Relaxed structures: Fm-3m LaTe(100) on Pnma YScO3(100)

6 cells of LaTe(100) on 3 of YScO3(100), with [011] along [01-1]; the film is strained by +4.9% and −2.6% in the plane and −0.1% along its normal. The learned potential PET-MAD placed the film on the substrate, for up to three pairs of terminations. DFT then relaxed up to 6 Å on each side of the interface, with the rest of the substrate held and the rest of the film rigid, and the same atoms of each slab alone.

The interface (24 La, 126 O, 42 Sc, 24 Te and 42 Y atoms), relaxed in r2SCAN+rVV10:
258
Lattice="5.4169 7.8883 0 -10.8338 7.8883 0 0 0 44.8" pbc="T T F"
O -1.985 3.808 6.882
O -7.402 8.026 6.883
O -1.985 8.026 6.883
O 3.432 8.026 6.883
O -7.402 11.697 6.882
O -1.985 11.697 6.882
O 0.574 1.974 7.33
O -4.843 9.863 7.33
O 0.574 9.863 7.33
Y -8.038 5.918 7.556
Y -2.621 5.918 7.556
Y 2.795 5.918 7.556
Sc -0.17 3.831 7.738
Sc -5.586 8.004 7.739
Sc -0.169 8.004 7.739
Sc 5.248 8.004 7.739
Sc -5.587 11.719 7.738
Sc -0.17 11.719 7.738
O -5.923 5.918 7.893
O -0.506 5.918 7.893
Y -8.18 9.864 7.893
Y -2.763 9.864 7.893
Y 2.653 9.864 7.893
O -5.923 13.807 7.893
O -3.844 4.487 8.838
O 1.573 4.487 8.838
O -9.26 7.346 8.838
O -3.843 7.346 8.838
O 1.574 7.346 8.838
O -3.844 12.375 8.838
O -1.018 3.435 9.485
O -6.433 8.395 9.487
O -1.017 8.395 9.487
O 4.4 8.395 9.487
O -6.435 11.324 9.485
O -1.018 11.324 9.485
Y -5.269 5.917 10.154
Y 0.148 5.917 10.154
O -8.845 9.861 10.16
O -3.428 9.861 10.16
O 1.989 9.861 10.16
Y -5.269 13.806 10.154
Sc -2.744 3.925 10.524
Sc 2.672 3.925 10.524
Sc -8.161 7.908 10.523
Sc -2.744 7.908 10.523
Sc 2.673 7.908 10.523
Sc -2.744 11.813 10.524
O -7.448 5.917 10.77
O -2.031 5.917 10.77
O 3.386 5.917 10.77
Y -0.114 1.973 10.914
Y -5.531 9.861 10.914
Y -0.114 9.861 10.914
O -4.373 4.484 11.668
O 1.044 4.484 11.668
O -9.788 7.348 11.669
O -4.371 7.348 11.669
O 1.046 7.349 11.669
O -4.373 12.373 11.668
O -1.683 3.413 12.28
O -7.1 8.42 12.28
O -1.683 8.42 12.28
O 3.734 8.42 12.28
O -7.1 11.301 12.28
O -1.683 11.301 12.28
Y -2.811 5.916 13.018
Y 2.606 5.916 13.018
Y -2.811 13.805 13.018
O 0.702 1.972 13.055
O -4.715 9.86 13.055
O 0.702 9.86 13.055
Sc 0 0 13.381
Sc -5.417 3.944 13.381
Sc 0 3.944 13.381
Sc -5.417 7.888 13.381
Sc 0 7.888 13.381
Sc -5.417 11.832 13.381
Y -2.606 1.972 13.745
O -6.119 5.916 13.707
O -0.702 5.916 13.707
Y -8.023 9.86 13.745
Y -2.606 9.86 13.745
O -6.119 13.805 13.707
O -3.734 4.476 14.483
O 1.683 4.476 14.483
O -9.151 7.357 14.483
O -3.734 7.357 14.483
O 1.683 7.357 14.483
O -3.734 12.364 14.483
O -1.025 3.413 15.137
O -6.442 8.42 15.137
O -1.025 8.42 15.137
O 4.392 8.42 15.137
O -6.442 11.301 15.137
O -1.025 11.301 15.137
Y -5.314 5.916 15.875
Y 0.102 5.916 15.875
O -8.827 9.86 15.913
O -3.411 9.86 15.913
O 2.006 9.86 15.913
Y -5.314 13.805 15.875
Sc -2.708 3.944 16.239
Sc 2.708 3.944 16.239
Sc -8.125 7.888 16.239
Sc -2.708 7.888 16.239
Sc 2.708 7.888 16.239
Sc -2.708 11.832 16.239
Y -0.103 1.972 16.603
O -7.423 5.916 16.565
O -2.006 5.916 16.565
O 3.41 5.916 16.565
Y -5.519 9.86 16.603
Y -0.103 9.86 16.603
O -4.392 4.476 17.34
O 1.025 4.476 17.34
O -9.809 7.357 17.34
O -4.392 7.357 17.34
O 1.025 7.357 17.34
O -4.392 12.364 17.34
O -1.683 3.413 17.995
O -7.1 8.42 17.995
O -1.683 8.42 17.995
O 3.734 8.42 17.995
O -7.1 11.301 17.995
O -1.683 11.301 17.995
Y -2.811 5.916 18.732
Y 2.606 5.916 18.732
Y -2.811 13.805 18.732
O 0.702 1.972 18.77
O -4.715 9.86 18.77
O 0.702 9.86 18.77
Sc 0 0 19.096
Sc -5.417 3.944 19.096
Sc 0 3.944 19.096
Sc -5.417 7.888 19.096
Sc 0 7.888 19.096
Sc -5.417 11.832 19.096
O -6.119 5.916 19.422
O -0.702 5.916 19.422
O -6.119 13.805 19.422
Y -2.606 1.972 19.46
Y -8.023 9.86 19.46
Y -2.606 9.86 19.46
O -3.734 4.476 20.198
O 1.683 4.476 20.198
O -9.151 7.357 20.198
O -3.734 7.357 20.198
O 1.683 7.357 20.198
O -3.734 12.364 20.198
O -6.416 8.445 20.846
O -1.048 8.389 20.832
O 4.369 8.436 20.807
O -1.039 11.242 20.821
O -1.029 3.414 20.858
O -6.442 11.319 20.869
Y 0.099 5.933 21.567
Y -5.29 5.96 21.571
O -3.414 9.845 21.65
O -8.798 9.874 21.641
Y -5.32 13.806 21.592
O 2.006 9.873 21.679
Sc -2.7 3.942 21.935
Sc -8.091 7.925 21.909
Sc -2.703 11.806 21.907
Sc -2.707 7.878 21.977
Sc 2.725 7.896 21.953
Sc -8.108 11.837 21.963
O -7.418 5.922 22.135
Y -0.097 1.946 22.32
O -2.022 5.902 22.284
O 3.381 5.924 22.259
Y -0.138 9.785 22.339
Y -5.531 9.883 22.403
O -4.407 4.463 23.019
O -9.787 7.421 22.99
O 0.953 7.45 22.959
O -4.39 12.343 23.023
O 1.012 4.494 23.07
O -4.371 7.361 23.108
O 3.855 8.532 23.587
O -7.008 8.431 23.711
O -1.615 8.401 23.669
O -1.707 11.299 23.67
O -1.73 3.531 23.801
O -7.072 11.324 23.769
Y -8.198 5.995 24.231
O 0.634 2.017 24.497
Y -2.765 5.79 24.463
Y 2.729 5.837 24.468
O -4.685 9.887 24.535
O 0.435 9.843 24.627
Sc -5.454 4.091 24.674
Sc 0.043 4.024 24.784
Sc 0.144 7.753 24.803
Sc -10.784 7.865 24.806
Sc -5.309 7.808 24.911
Sc -5.291 11.953 24.865
O -6.027 13.844 24.927
O -6.137 5.964 24.994
Y -2.637 9.791 25.047
Y 2.601 9.826 25.015
Y -8.12 9.817 25.145
O -0.712 5.927 25.181
O 2.037 7.631 25.465
O -8.942 7.503 25.674
O -3.833 4.15 25.836
O -3.329 7.578 25.797
O -3.551 12.495 25.753
O 1.772 4.298 25.857
La -3.263 13.97 27.548
La -4.689 3.472 28.045
La -2.412 7.164 27.951
Te -1.573 3.928 28.112
La 1.459 4.762 28.075
Te 0.68 8.027 28.232
Te -2.57 10.511 28.157
Te -6.263 13.188 28.232
Te -5.556 6.68 28.271
La 3.841 8.499 28.316
Te -9.052 9.385 28.301
La -5.784 9.945 28.403
Te -3.158 13.882 31.279
La -1.798 3.998 31.39
Te 1.359 4.704 31.424
Te -2.262 7.289 31.364
La 0.899 8.004 31.447
La -2.684 10.592 31.425
Te 0.458 11.286 31.387
La -5.428 6.68 31.482
Te 4.077 8.632 31.497
La -9.017 9.285 31.459
Te -5.864 9.956 31.533
La -6.308 13.23 31.473
Te -1.81 4.039 34.599
Te -5.421 6.668 34.599
Te 0.899 7.983 34.599
Te -9.032 9.298 34.599
Te -2.712 10.613 34.599
Te -6.324 13.242 34.599
La 1.349 4.696 34.731
La -2.262 7.325 34.731
La 4.057 8.64 34.731
La -5.874 9.954 34.731
La 0.446 11.269 34.731
La -3.165 13.899 34.731
La -1.82 4.029 37.667
La -5.431 6.659 37.667
La 0.888 7.974 37.667
La -9.043 9.288 37.667
La -2.723 10.603 37.667
La -6.334 13.232 37.667
Te 1.341 4.688 38.051
Te -2.27 7.317 38.051
Te 4.05 8.632 38.051
Te -5.881 9.947 38.051
Te 0.439 11.262 38.051
Te -3.173 13.891 38.051

The strained slab of Fm-3m LaTe(100) alone (24 La and 24 Te atoms), relaxed in r2SCAN+rVV10:
48
Lattice="5.4169 7.8883 0 -10.8338 7.8883 0 0 0 23.04" pbc="T T F"
Te -1.853 4.014 6.506
Te -5.464 6.644 6.506
Te 0.856 7.958 6.506
Te -9.075 9.273 6.506
Te -2.756 10.588 6.506
Te -6.367 13.217 6.506
La 1.307 4.672 6.91
La -2.304 7.301 6.91
La 4.016 8.616 6.91
La -5.915 9.931 6.91
La 0.404 11.245 6.91
La -3.207 13.875 6.91
La -1.848 4.018 9.834
La -5.459 6.648 9.834
La 0.86 7.963 9.834
La -9.071 9.277 9.834
La -2.751 10.592 9.834
La -6.362 13.221 9.834
Te 1.312 4.676 10.003
Te -2.3 7.305 10.003
Te 4.02 8.62 10.003
Te -5.911 9.935 10.003
Te 0.409 11.249 10.003
Te -3.202 13.879 10.003
Te -1.848 4.023 13.063
Te -5.459 6.653 13.063
Te 0.86 7.967 13.063
Te -9.07 9.282 13.063
Te -2.751 10.597 13.063
Te -6.362 13.226 13.063
La 1.31 4.68 13.195
La -2.301 7.309 13.195
La 4.019 8.624 13.195
La -5.912 9.938 13.195
La 0.408 11.253 13.195
La -3.204 13.883 13.195
La -1.859 4.014 16.131
La -5.47 6.643 16.131
La 0.85 7.958 16.131
La -9.081 9.273 16.131
La -2.761 10.587 16.131
La -6.373 13.217 16.131
Te 1.303 4.672 16.516
Te -2.308 7.302 16.516
Te 4.011 8.616 16.516
Te -5.92 9.931 16.516
Te 0.4 11.246 16.516
Te -3.211 13.875 16.516
